Relaxed structures: Fd-3m LiZn(100) on Pbam PbZrO3(001)

4 cells of LiZn(100) on 1 of PbZrO3(001), with [001] along [100]; the film is strained by −2.9% and −3.2% in the plane and +5.0% along its normal. The learned potential PET-MAD placed the film on the substrate, for up to three pairs of terminations. DFT then relaxed up to 6 Å on each side of the interface, with the rest of the substrate held and the rest of the film rigid, and the same atoms of each slab alone.

The interface (32 Li, 72 O, 24 Pb, 32 Zn and 24 Zr atoms), relaxed in r2SCAN+rVV10:
184
Lattice="5.8805 0 0 0 11.8044 0 0 0 50.4" pbc="T T F"
Pb 0.816 1.592 7.164
Pb 3.758 4.315 7.163
Pb 1.85 7.668 7.506
O 4.185 7.847 7.468
O 1.24 9.854 7.467
Pb 4.792 10.034 7.5
O 4.606 2.264 7.631
O 1.671 3.641 7.63
O 0.28 0.316 9.057
O 3.228 5.578 9.062
O 0.258 6.092 9.299
O 3.192 11.617 9.295
Zr 4.489 7.271 9.433
Zr 1.544 10.436 9.432
Zr 4.364 1.495 9.568
Zr 1.427 4.406 9.567
O 2.529 8.52 9.573
O 5.467 9.186 9.572
O 2.973 2.888 10.074
O 0.034 3.013 10.072
O 4.12 7.146 11.497
O 1.182 10.557 11.496
O 4.71 1.018 11.576
Pb 1.242 1.542 11.555
Pb 4.179 4.365 11.555
O 1.774 4.884 11.578
Pb 1.685 7.46 11.565
Pb 4.629 10.252 11.567
O 0.182 2.816 13.339
O 3.122 3.086 13.339
O 2.759 8.718 13.339
O 5.699 8.989 13.339
Zr 4.36 1.469 13.604
Zr 1.42 4.433 13.604
Zr 4.46 7.371 13.604
Zr 1.52 10.335 13.604
O 2.94 0 13.784
O 0 5.902 13.784
O 0 0 13.991
O 2.94 5.902 13.991
Pb 1.189 1.45 15.649
O 4.562 1.858 15.649
O 1.622 4.045 15.649
Pb 4.129 4.452 15.649
Pb 1.752 7.352 15.649
O 4.259 7.76 15.649
O 1.319 9.947 15.649
Pb 4.692 10.354 15.649
O 0 0 17.307
O 2.94 5.902 17.307
O 2.94 0 17.514
O 0 5.902 17.514
Zr 4.36 1.469 17.694
Zr 1.42 4.433 17.694
Zr 4.46 7.371 17.694
Zr 1.52 10.335 17.694
O 0.182 2.816 17.96
O 3.122 3.086 17.96
O 2.759 8.718 17.96
O 5.699 8.989 17.96
O 4.705 1.11 19.746
Pb 1.231 1.52 19.746
Pb 4.172 4.382 19.746
O 1.764 4.792 19.746
O 4.116 7.013 19.746
Pb 1.709 7.422 19.746
Pb 4.649 10.284 19.746
O 1.176 10.694 19.746
O 0.182 2.816 21.532
O 3.122 3.086 21.532
O 2.759 8.718 21.532
O 5.699 8.989 21.532
Zr 4.36 1.469 21.797
Zr 1.42 4.433 21.797
Zr 4.46 7.371 21.797
Zr 1.52 10.335 21.797
O 2.94 0 21.977
O 0 5.902 21.977
O 0 0 22.184
O 2.94 5.902 22.184
Pb 1.189 1.45 23.842
O 4.562 1.858 23.842
O 1.622 4.045 23.842
Pb 4.129 4.452 23.842
Pb 1.752 7.352 23.842
O 4.259 7.76 23.842
O 1.319 9.947 23.842
Pb 4.692 10.354 23.842
O 0 0 25.5
O 2.94 5.902 25.5
O 0.006 5.881 25.694
O 2.962 11.803 25.743
Zr 4.375 1.493 25.881
Zr 1.429 4.403 25.875
Zr 4.477 7.362 25.873
Zr 1.522 10.351 25.88
O 0.218 2.783 26.143
O 3.166 3.121 26.117
O 2.785 8.734 26.169
O 5.731 8.96 26.2
O 4.175 6.926 27.906
Pb 1.675 7.455 27.882
O 1.223 10.713 27.927
O 4.659 1.238 27.967
Pb 4.187 4.371 28.011
O 1.738 4.682 27.951
Pb 4.598 10.312 28
Pb 1.224 1.528 28.113
O 2.894 8.859 29.355
O 3.022 3.024 29.889
Zr 4.354 7.377 29.9
O 5.801 8.91 29.923
Zr 1.526 10.326 29.915
Zr 4.378 1.448 29.984
O 0.088 2.913 29.975
Zr 1.446 4.521 29.959
O 5.812 5.913 30.118
O 0.051 0.02 30.152
O 2.881 5.981 30.233
O 2.97 11.773 30.156
Li 0.052 2.935 31.917
Li 5.825 8.895 31.905
Li 2.962 11.739 32.043
Zn 2.956 3.016 32.149
Li 2.907 5.998 32.072
Zn 0.017 0.002 32.186
Zn 5.84 5.94 32.199
Zn 2.935 8.861 32.343
Zn 4.421 1.523 33.499
Zn 1.447 4.433 33.525
Zn 4.441 7.411 33.621
Zn 1.428 10.327 33.596
Li 1.489 1.518 33.743
Li 4.428 4.421 33.766
Li 1.404 7.404 33.808
Li 4.448 10.349 33.809
Zn 2.947 0.035 35.202
Li 5.869 0.066 35.215
Zn 0.004 2.96 35.22
Li 2.943 2.968 35.224
Li 0.013 5.881 35.246
Zn 2.928 5.907 35.205
Li 2.932 8.875 35.258
Zn 5.878 8.878 35.274
Zn 1.469 1.491 36.801
Li 4.406 1.499 36.755
Li 1.474 4.435 36.754
Zn 4.411 4.443 36.801
Zn 1.464 7.381 36.813
Li 4.407 7.378 36.751
Li 1.47 10.372 36.752
Zn 4.415 10.369 36.808
Zn 5.88 0.019 38.348
Zn 2.94 2.97 38.348
Zn 5.88 5.921 38.348
Zn 2.94 8.872 38.348
Li 2.94 0.018 38.354
Li 0 2.969 38.354
Li 2.94 5.92 38.354
Li 0 8.871 38.354
Li 1.47 1.495 39.854
Zn 4.41 1.496 39.916
Zn 1.469 4.447 39.916
Li 4.41 4.446 39.854
Li 1.47 7.397 39.854
Zn 4.41 7.398 39.916
Zn 1.469 10.349 39.916
Li 4.41 10.348 39.854
Li 5.877 0.019 41.431
Li 2.937 2.97 41.431
Li 5.877 5.921 41.431
Li 2.937 8.872 41.431
Zn 2.939 0.021 41.504
Zn 5.879 2.972 41.504
Zn 2.939 5.923 41.504
Zn 5.879 8.874 41.504
Zn 1.466 1.495 42.906
Zn 4.406 4.446 42.906
Zn 1.466 7.397 42.906
Zn 4.406 10.348 42.906
Li 4.404 1.497 43.363
Li 1.464 4.448 43.363
Li 4.404 7.399 43.363
Li 1.464 10.35 43.363

The strained slab of Fd-3m LiZn(100) alone (32 Li and 32 Zn atoms), relaxed in r2SCAN+rVV10:
64
Lattice="5.8805 0 0 0 11.8044 0 0 0 25.6" pbc="T T F"
Li 2.948 0.009 6.967
Li 0.008 2.961 6.967
Li 2.948 5.912 6.967
Li 0.008 8.863 6.967
Zn 0.009 0.009 7.449
Zn 2.949 2.96 7.449
Zn 0.009 5.911 7.449
Zn 2.949 8.862 7.449
Zn 4.419 1.485 8.816
Zn 1.479 4.436 8.816
Zn 4.419 7.387 8.816
Zn 1.479 10.338 8.816
Li 1.479 1.484 8.933
Li 4.419 4.435 8.933
Li 1.479 7.387 8.933
Li 4.419 10.338 8.933
Li 0.009 0.008 10.506
Zn 2.95 0.009 10.463
Zn 0.009 2.96 10.463
Li 2.95 2.959 10.506
Li 0.009 5.911 10.506
Zn 2.95 5.911 10.463
Zn 0.009 8.862 10.463
Li 2.95 8.862 10.506
Zn 1.48 1.484 12.029
Li 4.42 1.484 12.026
Li 1.48 4.435 12.026
Zn 4.42 4.435 12.029
Zn 1.48 7.386 12.029
Li 4.42 7.386 12.026
Li 1.48 10.337 12.026
Zn 4.42 10.337 12.029
Zn 0.01 0.008 13.568
Li 2.951 0.007 13.574
Li 0.01 2.958 13.574
Zn 2.95 2.959 13.568
Zn 0.01 5.91 13.568
Li 2.951 5.909 13.574
Li 0.01 8.86 13.574
Zn 2.95 8.861 13.568
Li 1.48 1.484 15.073
Zn 4.42 1.485 15.136
Zn 1.48 4.436 15.136
Li 4.421 4.435 15.073
Li 1.48 7.386 15.073
Zn 4.42 7.387 15.136
Zn 1.48 10.338 15.136
Li 4.421 10.337 15.073
Li 0.007 0.008 16.651
Zn 2.949 0.01 16.724
Zn 0.009 2.961 16.724
Li 2.947 2.959 16.651
Li 0.007 5.91 16.651
Zn 2.949 5.912 16.724
Zn 0.009 8.863 16.724
Li 2.947 8.861 16.651
Zn 1.476 1.484 18.126
Zn 4.416 4.435 18.126
Zn 1.476 7.386 18.126
Zn 4.416 10.337 18.126
Li 4.415 1.486 18.583
Li 1.474 4.437 18.583
Li 4.415 7.388 18.583
Li 1.474 10.339 18.583

The interface (32 Li, 72 O, 24 Pb, 32 Zn and 24 Zr atoms), relaxed in r2SCAN+rVV10:
184
Lattice="5.8805 0 0 0 11.8044 0 0 0 50.4" pbc="T T F"
Pb 1.123 1.361 7.253
Pb 4.069 4.543 7.261
Pb 1.805 7.257 7.269
Pb 4.75 10.448 7.268
O 4.814 0.945 7.392
O 1.878 4.953 7.393
O 3.997 6.843 7.394
O 1.06 10.867 7.394
O 0.334 2.697 9.074
O 3.272 3.201 9.072
O 2.614 8.608 9.073
O 5.556 9.095 9.068
Zr 4.384 1.483 9.359
Zr 1.443 4.419 9.359
O 5.875 5.896 9.427
Zr 4.435 7.383 9.358
Zr 1.496 10.324 9.359
O 2.944 11.802 9.429
O 2.935 5.903 9.897
O 5.878 11.8 9.898
Pb 1.174 1.439 11.433
O 4.551 1.85 11.421
O 1.608 4.05 11.421
Pb 4.113 4.468 11.434
Pb 1.763 7.347 11.435
O 4.275 7.749 11.421
O 1.337 9.956 11.421
Pb 4.701 10.369 11.436
O 0 0 13.085
O 2.94 5.902 13.085
O 2.94 0 13.292
O 0 5.902 13.292
Zr 4.36 1.469 13.473
Zr 1.42 4.433 13.473
Zr 4.46 7.371 13.473
Zr 1.52 10.335 13.473
O 0.182 2.816 13.738
O 3.122 3.086 13.738
O 2.759 8.718 13.738
O 5.699 8.989 13.738
O 4.705 1.11 15.524
Pb 1.231 1.52 15.524
Pb 4.172 4.382 15.524
O 1.764 4.792 15.524
O 4.116 7.013 15.524
Pb 1.709 7.422 15.524
Pb 4.649 10.284 15.524
O 1.176 10.694 15.524
O 0.182 2.816 17.31
O 3.122 3.086 17.31
O 2.759 8.718 17.31
O 5.699 8.989 17.31
Zr 4.36 1.469 17.575
Zr 1.42 4.433 17.575
Zr 4.46 7.371 17.575
Zr 1.52 10.335 17.575
O 2.94 0 17.756
O 0 5.902 17.756
O 0 0 17.963
O 2.94 5.902 17.963
Pb 1.189 1.45 19.621
O 4.562 1.858 19.621
O 1.622 4.045 19.621
Pb 4.129 4.452 19.621
Pb 1.752 7.352 19.621
O 4.259 7.76 19.621
O 1.319 9.947 19.621
Pb 4.692 10.354 19.621
O 0 0 21.278
O 2.94 5.902 21.278
O 2.94 0 21.485
O 0 5.902 21.485
Zr 4.36 1.469 21.666
Zr 1.42 4.433 21.666
Zr 4.46 7.371 21.666
Zr 1.52 10.335 21.666
O 0.182 2.816 21.931
O 3.122 3.086 21.931
O 2.759 8.718 21.931
O 5.699 8.989 21.931
O 4.705 1.11 23.717
Pb 1.231 1.52 23.717
Pb 4.172 4.382 23.717
O 1.764 4.792 23.717
O 4.116 7.013 23.717
Pb 1.709 7.422 23.717
Pb 4.649 10.284 23.717
O 1.176 10.694 23.717
O 0.2 2.807 25.534
O 3.102 3.071 25.476
O 2.768 8.725 25.481
O 5.668 9.012 25.545
Zr 1.528 10.316 25.75
Zr 4.357 1.494 25.751
Zr 1.44 4.465 25.766
Zr 4.447 7.332 25.763
O 0.016 5.917 25.895
O 2.954 11.794 25.965
O 2.942 5.905 26.147
O 0.008 0.005 26.175
Pb 4.665 10.356 27.721
Pb 1.204 1.454 27.757
O 4.503 1.876 27.8
O 1.597 4.165 27.842
O 4.271 7.654 27.837
O 1.386 9.919 27.796
Pb 4.136 4.437 28.036
Pb 1.754 7.332 27.964
O 5.877 11.8 29.265
Zr 4.403 1.438 29.803
O 2.936 5.905 29.769
O 5.868 5.896 29.834
Zr 4.479 7.462 29.846
Zr 1.472 10.342 29.791
O 2.93 0.002 29.943
Zr 1.393 4.353 29.857
O 3.055 3.021 29.982
O 2.837 8.794 30.009
O 0.069 2.845 30.062
O 5.814 8.952 30.078
Li 2.941 5.906 31.743
Li 0.033 2.831 31.931
Li 5.849 8.963 31.943
Li 2.927 11.803 31.87
Zn 2.986 2.972 32.057
Zn 5.876 5.906 32.054
Zn 2.894 8.832 32.072
Zn 0.001 11.8 32.239
Zn 1.488 4.45 33.386
Zn 4.39 7.351 33.402
Zn 4.374 1.476 33.491
Zn 1.501 10.325 33.508
Li 4.417 4.453 33.637
Li 1.464 7.344 33.646
Li 1.53 1.498 33.696
Li 4.347 10.312 33.702
Zn 2.938 0.002 35.148
Li 5.878 0.003 35.139
Zn 0.007 2.967 35.094
Li 2.929 3.003 35.128
Zn 2.94 5.897 35.116
Li 5.88 5.896 35.113
Li 2.951 8.798 35.13
Zn 5.869 8.835 35.097
Li 4.409 1.493 36.639
Li 4.416 7.368 36.648
Li 1.47 10.31 36.635
Zn 1.476 1.49 36.698
Li 1.462 4.431 36.651
Zn 4.412 4.425 36.694
Zn 1.467 7.375 36.692
Zn 4.403 10.312 36.697
Zn 2.939 2.95 38.237
Li 5.88 2.949 38.243
Li 2.939 5.9 38.243
Zn 5.879 5.901 38.237
Zn 2.939 8.852 38.237
Li 5.88 8.851 38.243
Li 2.939 11.802 38.243
Zn 5.879 11.803 38.237
Li 1.469 1.475 39.742
Li 4.409 4.426 39.742
Li 1.469 7.377 39.742
Li 4.409 10.328 39.742
Zn 4.409 1.476 39.805
Zn 1.469 4.427 39.805
Zn 4.409 7.378 39.805
Zn 1.469 10.329 39.805
Li 2.936 2.95 41.32
Li 5.877 5.901 41.32
Li 2.936 8.852 41.32
Li 5.877 11.803 41.32
Zn 2.938 0.001 41.392
Zn 5.878 2.952 41.392
Zn 2.938 5.903 41.392
Zn 5.878 8.854 41.392
Zn 1.465 1.475 42.794
Zn 4.405 4.426 42.794
Zn 1.465 7.377 42.794
Zn 4.405 10.328 42.794
Li 4.403 1.477 43.252
Li 1.463 4.428 43.252
Li 4.403 7.379 43.252
Li 1.463 10.33 43.252

The interface (32 Li, 72 O, 24 Pb, 32 Zn and 24 Zr atoms), relaxed in r2SCAN+rVV10:
184
Lattice="5.8805 0 0 0 11.8044 0 0 0 50.4" pbc="T T F"
O 0.055 2.835 6.934
O 2.994 3.064 6.936
O 2.888 8.742 6.932
O 5.832 8.959 6.922
O 2.938 0.002 7.209
Zr 4.312 1.585 7.236
Zr 1.372 4.317 7.238
O 5.872 5.895 7.214
Zr 4.505 7.492 7.236
Zr 1.564 10.216 7.239
O 2.937 5.903 7.519
O 0.001 11.802 7.519
Pb 1.255 1.322 9.034
Pb 4.201 4.589 9.031
Pb 1.68 7.224 9.043
Pb 4.617 10.495 9.05
O 4.401 1.775 9.176
O 1.453 4.12 9.177
O 4.426 7.681 9.176
O 1.484 10.019 9.178
O 0.002 0 10.773
O 2.937 5.905 10.77
O 5.878 5.901 11.112
O 2.945 11.802 11.109
Zr 4.368 1.481 11.252
Zr 1.427 4.426 11.251
Zr 4.452 7.381 11.251
Zr 1.513 10.328 11.252
O 0.182 2.816 11.509
O 3.122 3.086 11.509
O 2.759 8.718 11.509
O 5.699 8.989 11.509
O 4.705 1.11 13.295
Pb 1.231 1.52 13.295
Pb 4.172 4.382 13.295
O 1.764 4.792 13.295
O 4.116 7.013 13.295
Pb 1.709 7.422 13.295
Pb 4.649 10.284 13.295
O 1.176 10.694 13.295
O 0.182 2.816 15.081
O 3.122 3.086 15.081
O 2.759 8.718 15.081
O 5.699 8.989 15.081
Zr 4.36 1.469 15.346
Zr 1.42 4.433 15.346
Zr 4.46 7.371 15.346
Zr 1.52 10.335 15.346
O 2.94 0 15.526
O 0 5.902 15.526
O 0 0 15.733
O 2.94 5.902 15.733
Pb 1.189 1.45 17.391
O 4.562 1.858 17.391
O 1.622 4.045 17.391
Pb 4.129 4.452 17.391
Pb 1.752 7.352 17.391
O 4.259 7.76 17.391
O 1.319 9.947 17.391
Pb 4.692 10.354 17.391
O 0 0 19.049
O 2.94 5.902 19.049
O 2.94 0 19.256
O 0 5.902 19.256
Zr 4.36 1.469 19.436
Zr 1.42 4.433 19.436
Zr 4.46 7.371 19.436
Zr 1.52 10.335 19.436
O 0.182 2.816 19.702
O 3.122 3.086 19.702
O 2.759 8.718 19.702
O 5.699 8.989 19.702
O 4.705 1.11 21.488
Pb 1.231 1.52 21.488
Pb 4.172 4.382 21.488
O 1.764 4.792 21.488
O 4.116 7.013 21.488
Pb 1.709 7.422 21.488
Pb 4.649 10.284 21.488
O 1.176 10.694 21.488
O 0.182 2.816 23.274
O 3.122 3.086 23.274
O 2.759 8.718 23.274
O 5.699 8.989 23.274
Zr 4.36 1.469 23.539
Zr 1.42 4.433 23.539
Zr 4.46 7.371 23.539
Zr 1.52 10.335 23.539
O 2.94 0 23.719
O 0 5.902 23.719
O 0 0 23.926
O 2.94 5.902 23.926
Pb 1.166 1.448 25.588
O 4.56 1.836 25.585
O 1.621 4.059 25.582
Pb 4.108 4.456 25.587
Pb 1.773 7.344 25.58
O 4.259 7.744 25.582
O 1.321 9.968 25.585
Pb 4.715 10.361 25.581
O 2.933 5.907 27.209
O 5.873 11.798 27.223
O 5.872 5.891 27.536
O 2.932 0.01 27.557
Zr 4.364 1.5 27.644
Zr 1.422 4.405 27.641
Zr 4.46 7.399 27.64
Zr 1.518 10.304 27.642
O 0.213 2.781 27.849
O 3.15 3.118 27.856
O 2.748 8.701 27.865
O 5.686 9.006 27.858
Pb 1.231 1.322 29.596
Pb 4.17 4.574 29.601
Pb 1.715 7.229 29.597
Pb 4.653 10.482 29.591
O 4.791 1.068 29.67
O 1.847 4.84 29.663
O 4.037 6.956 29.662
O 1.092 10.741 29.67
Li 4.414 1.458 31.47
Li 1.523 4.455 31.477
Li 4.364 7.345 31.475
Li 1.473 10.342 31.467
Zn 1.57 1.59 32.44
Zn 1.534 7.486 32.449
Zn 4.319 10.206 32.435
Zn 4.354 4.313 32.452
Li 0.004 5.9 33.747
Zn 2.944 5.9 33.738
Li 0.004 11.8 33.722
Zn 2.945 11.8 33.715
Zn 0.02 2.951 33.77
Zn 5.869 8.847 33.769
Li 2.964 2.948 33.95
Li 2.926 8.849 33.948
Li 1.468 1.44 35.425
Zn 4.434 1.444 35.416
Zn 1.468 4.442 35.419
Li 4.436 4.45 35.434
Li 1.453 7.349 35.434
Zn 4.421 7.356 35.419
Zn 1.456 10.352 35.416
Li 4.422 10.356 35.425
Li 0.007 2.945 36.974
Zn 2.95 2.943 36.974
Zn 0.005 5.899 36.989
Li 2.944 5.899 36.988
Li 0.002 8.853 36.975
Zn 2.939 8.853 36.974
Zn 0.005 11.8 36.995
Li 2.945 11.801 36.983
Zn 1.474 1.472 38.528
Li 4.415 1.471 38.533
Li 1.475 4.422 38.533
Zn 4.415 4.423 38.528
Zn 1.474 7.374 38.528
Li 4.415 7.373 38.533
Li 1.475 10.325 38.533
Zn 4.415 10.325 38.528
Li 2.945 2.948 40.033
Li 0.005 5.899 40.033
Li 2.945 8.85 40.033
Li 0.005 11.801 40.033
Zn 0.004 2.949 40.096
Zn 2.945 5.9 40.096
Zn 0.004 8.851 40.096
Zn 2.945 11.802 40.096
Li 1.472 1.472 41.61
Li 4.412 4.423 41.61
Li 1.472 7.374 41.61
Li 4.412 10.325 41.61
Zn 4.414 1.474 41.683
Zn 1.473 4.425 41.683
Zn 4.414 7.376 41.683
Zn 1.473 10.327 41.683
Zn 2.941 2.948 43.085
Zn 0 5.899 43.085
Zn 2.941 8.85 43.085
Zn 0 11.801 43.085
Li 2.939 -0.001 43.542
Li 5.879 2.95 43.542
Li 2.939 5.901 43.542
Li 5.879 8.852 43.542
